Relaxed structures from a DFT study of a recoiling O atom in Si2N2O; sinoite structure, axes c < b < a, bonded to 2 Si, 200-atom cell at 0 K, 75° from pointing at a bonded neighbour, on a line that passes 0.5 Å from the Si atom 4.8 Å ahead

They can include metastable forms, forms that only their symmetry keeps from distorting, and reference structures, such as a clean host or a free molecule. Many lattices were held, and may come from another functional. Learned potentials proposed many of the starting structures, and made any amorphous part.

A supercell after a recoil (80 N, 40 O and 80 Si atoms), relaxed in r2SCAN:
200
Lattice="8.8825 -5.4931 9.7056 -13.3237 2.7465 4.8528 0 -10.9861 -9.7056" pbc="T T T"
O -0.041 -9.834 -7.577
Si -1.617 -10.145 -7.314
N -1.983 -10.27 -5.636
N 1.899 -10.295 -5.644
N -2.556 -7.52 -5.639
O -4.49 -9.421 -5.206
O 0.012 -6.702 -5.244
O -0.061 -12.121 -5.129
Si -6.075 -9.12 -5.014
Si -1.632 -11.783 -4.882
Si 1.513 -11.803 -4.885
Si -2.934 -9.031 -4.894
Si -1.535 -6.325 -4.909
N -6.536 -9.084 -3.372
N 1.885 -11.654 -3.213
N -2.02 -11.624 -3.213
N -11.405 -8.916 -3.221
N 2.447 -8.918 -3.224
N -2.578 -8.836 -3.218
N -10.864 -6.169 -3.215
N -6.858 -6.177 -3.2
N -1.76 -6.175 -3.213
O 4.438 -12.52 -2.699
O -5.305 -8.64 -2.75
O 0.01 -4.211 -2.709
O -8.915 -9.844 -2.621
O -0.095 -9.796 -2.628
Si 2.858 -12.874 -2.464
Si 1.493 -10.14 -2.458
Si -11.792 -7.407 -2.465
O -4.239 -6.49 -2.533
Si -7.313 -4.665 -2.468
Si -1.537 -4.638 -2.459
Si -7.361 -10.255 -2.436
Si -1.693 -10.107 -2.44
Si -2.806 -7.294 -2.44
Si -5.722 -7.101 -2.296
N 2.435 -13.04 -0.799
N 6.374 -13.043 -0.802
N -6.748 -10.293 -0.823
N -2.19 -10.295 -0.795
N 1.893 -10.294 -0.795
N -2.548 -7.57 -0.761
N 2.478 -7.56 -0.79
N -10.784 -4.803 -0.784
N -6.978 -4.809 -0.785
N -1.932 -4.819 -0.786
N 1.89 -4.817 -0.792
N -2.517 -2.074 -0.787
N -6.256 -7.461 -0.707
O 4.408 -14.86 -0.32
O -0.098 -12.054 -0.338
O 4.406 -9.429 -0.304
O -8.891 -6.704 -0.285
O -0.031 -6.695 -0.295
O -4.459 -3.92 -0.276
O -0.026 -1.138 -0.283
Si 2.835 -14.552 -0.055
Si -1.681 -11.78 -0.054
Si 1.488 -11.798 -0.056
Si -5.758 -9.025 -0.058
Si -11.761 -3.579 -0.058
Si 5.981 -14.545 -0.046
Si 2.839 -9.076 -0.041
Si -3.152 -9.042 -0.019
Si -10.463 -6.331 -0.037
Si -7.332 -6.322 -0.004
Si -1.595 -6.341 -0.018
Si 1.534 -6.331 -0.038
Si -6.03 -3.58 -0.033
Si -2.883 -3.588 -0.036
Si -1.601 -0.824 -0.03
N 2.477 -14.426 1.621
N 6.331 -14.403 1.635
N -6.948 -11.654 1.636
N -1.983 -11.66 1.631
N 1.853 -11.675 1.622
N 6.929 -11.671 1.636
N -6.315 -8.922 1.615
N 2.471 -8.937 1.636
N 1.908 -6.183 1.637
N -11.442 -3.426 1.629
N -6.413 -3.44 1.637
N -2.52 -3.429 1.641
N 2.48 -3.427 1.629
N -10.802 -0.689 1.63
N -6.994 -0.704 1.609
N -1.98 -0.675 1.641
N -2.629 -8.927 1.651
N -7.006 -6.177 1.671
N -1.942 -6.178 1.655
O 4.397 -12.541 2.11
O -0.056 -9.79 2.13
O 4.415 -7.087 2.117
O -8.929 -4.312 2.136
O -4.48 -1.586 2.13
O -4.466 -12.547 2.165
O -4.465 -6.992 2.162
O -0.007 -4.316 2.166
Si -7.367 0.81 2.339
Si -2.897 -12.903 2.392
Si 2.825 -12.896 2.353
Si 5.967 -12.885 2.384
Si 1.512 -10.161 2.391
Si -7.301 -10.127 2.37
Si -1.632 -10.141 2.374
Si -6.025 -7.399 2.391
Si -2.907 -7.396 2.407
Si 2.847 -7.425 2.381
Si -10.5 -4.661 2.386
Si -7.362 -4.662 2.403
Si -1.58 -4.659 2.399
Si 1.565 -4.668 2.395
Si -11.768 -1.904 2.382
Si -6.05 -1.928 2.383
Si -2.908 -1.917 2.39
N 2.469 -13.067 4.023
N -7.02 0.628 4.006
N -2.501 -13.052 4.058
N -1.95 -10.306 4.061
N 1.909 -10.323 4.064
N 6.966 -10.298 4.066
N -6.399 -7.561 4.062
N -2.511 -7.55 4.073
N 2.5 -7.57 4.06
N 6.332 -7.568 4.07
N -6.99 -4.819 4.073
N -1.947 -4.798 4.072
N 1.98 -4.815 4.061
N -6.412 -2.087 4.059
N 2.428 -2.061 4.064
N -2.551 -2.049 4.068
N -10.846 0.68 4.053
O 4.427 -9.453 4.546
O 0.002 -6.643 4.541
O -4.465 -3.927 4.549
O 4.476 -3.753 4.53
O -8.938 -1.206 4.526
O -4.447 -9.394 4.578
O -0.001 -12.155 4.653
Si -1.581 -11.812 4.825
Si 1.583 -11.84 4.842
Si -6.02 -9.067 4.816
Si -2.874 -9.065 4.821
Si 2.86 -9.088 4.806
Si 5.993 -9.089 4.818
Si -7.349 -6.339 4.815
Si -1.57 -6.311 4.816
Si 1.576 -6.322 4.81
Si -6.035 -3.598 4.814
Si -2.898 -3.569 4.815
Si 2.883 -3.548 4.813
Si -7.373 -0.873 4.802
Si -10.495 -0.836 4.806
Si -11.772 1.923 4.812
N -2.495 -8.914 6.493
N 2.499 -8.92 6.484
N 6.353 -8.935 6.494
N -6.983 -6.2 6.492
N -1.932 -6.164 6.492
N 1.926 -6.17 6.486
N 6.938 -6.181 6.495
N -6.384 -3.478 6.493
N -2.528 -3.415 6.489
N 2.523 -3.417 6.49
N -7.062 -0.783 6.496
O 0.001 -9.874 6.941
O -4.45 -7.074 6.958
O 4.433 -7.056 6.992
O -0.006 -4.292 6.979
O -4.499 -1.584 6.958
Si -1.573 -10.163 7.239
Si -6.017 -7.415 7.237
Si -2.879 -7.402 7.235
Si 2.864 -7.409 7.236
Si 5.999 -7.418 7.245
Si -7.344 -4.691 7.243
Si 1.564 -4.651 7.227
Si -1.576 -4.645 7.238
Si -6.057 -1.963 7.236
Si -2.928 -1.906 7.234
Si -10.501 0.827 7.253
N 2.497 -7.565 8.907
N -2.532 -7.548 8.913
N -1.942 -4.799 8.914
N 1.914 -4.814 8.903
N 6.903 -4.811 8.918
N -6.394 -2.082 8.92
N -2.578 -2.065 8.912
O -0.02 -6.681 9.36
O -4.474 -3.961 9.394
Si 1.546 -6.334 9.638
Si -1.58 -6.32 9.655
Si -6.038 -3.595 9.67
Si -2.912 -3.584 9.66
Si -7.255 -0.787 9.664
N -2.556 -3.432 11.338
O -0.04 -4.285 11.806
Si -1.6 -4.659 12.082
Si -6.036 -1.918 12.102

A supercell after a recoil (80 N, 40 O and 80 Si atoms), relaxed in r2SCAN:
200
Lattice="8.8825 -5.4931 9.7056 -13.3237 2.7465 4.8528 0 -10.9861 -9.7056" pbc="T T T"
O -0.028 -9.825 -7.587
Si -1.601 -10.148 -7.326
N -2.53 -7.529 -5.65
N -1.956 -10.287 -5.649
N 1.906 -10.296 -5.645
O 0.004 -6.684 -5.205
O -0.033 -12.146 -5.141
O -4.451 -9.408 -5.141
Si -6.015 -9.082 -4.972
Si -1.603 -11.799 -4.888
Si 1.538 -11.806 -4.888
Si -2.872 -9.04 -4.897
Si -1.552 -6.314 -4.903
N 1.901 -11.659 -3.214
N -1.983 -11.64 -3.216
N -6.38 -8.952 -3.215
N -11.405 -8.918 -3.219
N -2.502 -8.859 -3.24
N 2.465 -8.921 -3.224
N -10.847 -6.171 -3.221
N -6.932 -6.219 -3.195
N -1.849 -6.164 -3.216
O -4.385 -6.792 -2.832
O 4.441 -12.514 -2.698
O -8.892 -9.783 -2.676
O -0.004 -4.246 -2.702
O -0.062 -9.811 -2.62
Si 2.867 -12.88 -2.461
Si 1.522 -10.148 -2.455
Si -11.781 -7.404 -2.467
Si -2.876 -7.344 -2.493
Si -7.309 -4.695 -2.467
Si -1.564 -4.642 -2.463
Si -7.358 -10.209 -2.397
Si -1.656 -10.123 -2.44
O -5.135 -9.124 -2.378
Si -5.856 -7.386 -2.415
N 2.444 -13.041 -0.793
N 6.371 -13.042 -0.805
N -6.86 -10.3 -0.762
N -2.171 -10.288 -0.798
N 1.917 -10.3 -0.79
N 2.467 -7.559 -0.789
N -6.287 -7.517 -0.759
N -2.634 -7.546 -0.793
N -10.794 -4.806 -0.788
N -6.98 -4.814 -0.784
N -1.956 -4.815 -0.794
N 1.9 -4.816 -0.785
N -2.528 -2.069 -0.791
O 4.411 -14.866 -0.304
O -0.086 -12.049 -0.324
O 4.414 -9.4 -0.285
O -8.887 -6.708 -0.305
O -0.055 -6.693 -0.316
O -4.468 -3.918 -0.286
O -0.028 -1.155 -0.287
Si -1.672 -11.776 -0.051
Si -5.76 -9.063 -0.094
Si -11.759 -3.579 -0.051
Si 2.84 -14.549 -0.043
Si 5.986 -14.544 -0.048
Si 1.501 -11.798 -0.047
Si 2.843 -9.068 -0.034
Si -3.172 -9.05 -0.03
Si -10.453 -6.331 -0.04
Si -7.316 -6.342 -0.037
Si -1.629 -6.345 -0.046
Si 1.513 -6.333 -0.04
Si -6.04 -3.581 -0.037
Si -2.896 -3.582 -0.04
Si -1.601 -0.828 -0.035
N 2.482 -14.413 1.637
N 6.34 -14.401 1.633
N -6.975 -11.67 1.647
N -1.99 -11.659 1.63
N 1.86 -11.672 1.635
N 6.92 -11.658 1.629
N -6.302 -8.933 1.606
N -2.628 -8.922 1.634
N 2.462 -8.93 1.64
N -6.991 -6.184 1.643
N -1.949 -6.181 1.636
N 1.891 -6.181 1.636
N -11.43 -3.425 1.633
N -6.411 -3.431 1.637
N -2.528 -3.429 1.636
N 2.5 -3.426 1.641
N -10.815 -0.684 1.636
N -6.982 -0.684 1.633
N -1.97 -0.678 1.637
O 4.4 -12.54 2.144
O -0.064 -9.792 2.121
O 4.406 -7.084 2.116
O -8.92 -4.32 2.14
O -0.014 -4.306 2.143
O -4.472 -1.58 2.134
O -4.473 -12.548 2.154
O -4.465 -6.99 2.157
Si -2.904 -12.903 2.39
Si 2.826 -12.888 2.376
Si 5.977 -12.883 2.382
Si 1.504 -10.153 2.392
Si -7.297 -10.126 2.362
Si -1.64 -10.138 2.367
Si -6.024 -7.411 2.376
Si -2.91 -7.396 2.397
Si 2.836 -7.418 2.384
Si -10.492 -4.663 2.389
Si -7.349 -4.67 2.386
Si -1.585 -4.664 2.383
Si 1.554 -4.662 2.393
Si -11.773 -1.907 2.387
Si -6.041 -1.921 2.386
Si -2.9 -1.918 2.389
Si -7.35 0.83 2.372
N -2.521 -13.052 4.059
N 2.468 -13.057 4.059
N -1.964 -10.301 4.053
N 1.895 -10.308 4.066
N 6.956 -10.291 4.06
N -6.404 -7.556 4.051
N -2.517 -7.551 4.065
N 2.494 -7.562 4.064
N 6.334 -7.556 4.063
N -6.976 -4.808 4.06
N -1.951 -4.804 4.059
N 1.94 -4.809 4.065
N -6.399 -2.061 4.066
N -2.538 -2.053 4.065
N 2.478 -2.056 4.066
N -10.846 0.68 4.061
N -6.985 0.679 4.056
O 4.422 -9.438 4.532
O -0.009 -6.658 4.538
O 4.45 -3.862 4.519
O -0.02 -12.155 4.586
O -4.456 -9.39 4.578
O -4.465 -3.913 4.571
O -8.911 -1.17 4.557
Si -1.593 -11.809 4.811
Si 1.551 -11.816 4.844
Si -6.029 -9.06 4.809
Si -2.883 -9.062 4.819
Si 2.857 -9.081 4.809
Si 5.987 -9.077 4.81
Si -7.336 -6.323 4.81
Si -1.577 -6.315 4.81
Si 1.56 -6.322 4.813
Si -6.037 -3.579 4.815
Si -2.891 -3.571 4.814
Si 2.874 -3.565 4.813
Si -10.484 -0.834 4.814
Si -7.344 -0.837 4.817
Si -11.779 1.92 4.813
N -2.499 -8.917 6.49
N 2.503 -8.935 6.489
N 6.348 -8.925 6.485
N -6.963 -6.174 6.484
N -1.931 -6.168 6.489
N 1.917 -6.176 6.489
N 6.933 -6.179 6.491
N -6.416 -3.432 6.488
N -2.512 -3.422 6.485
N 2.524 -3.422 6.492
N -6.977 -0.687 6.498
O 0.004 -9.855 6.949
O -4.446 -7.074 6.966
O 4.422 -7.055 6.99
O 0 -4.296 6.99
O -4.471 -1.603 6.952
Si -1.566 -10.16 7.236
Si -6.018 -7.404 7.233
Si -2.875 -7.405 7.236
Si 2.854 -7.418 7.239
Si 5.989 -7.412 7.24
Si -7.349 -4.67 7.239
Si -1.57 -4.653 7.239
Si 1.568 -4.655 7.237
Si -6.032 -1.932 7.244
Si -2.9 -1.914 7.231
Si -10.478 0.838 7.247
N -2.523 -7.551 8.914
N 2.49 -7.56 8.914
N -1.941 -4.804 8.915
N 1.917 -4.809 8.915
N 6.91 -4.812 8.92
N -6.382 -2.069 8.921
N -2.559 -2.066 8.911
O -0.017 -6.673 9.39
O -4.468 -3.952 9.399
Si -1.581 -6.32 9.662
Si 1.55 -6.325 9.658
Si -6.033 -3.588 9.668
Si -2.903 -3.582 9.661
Si -7.298 -0.816 9.679
N -2.546 -3.43 11.339
O -0.031 -4.292 11.846
Si -1.599 -4.658 12.091
Si -6.041 -1.919 12.102
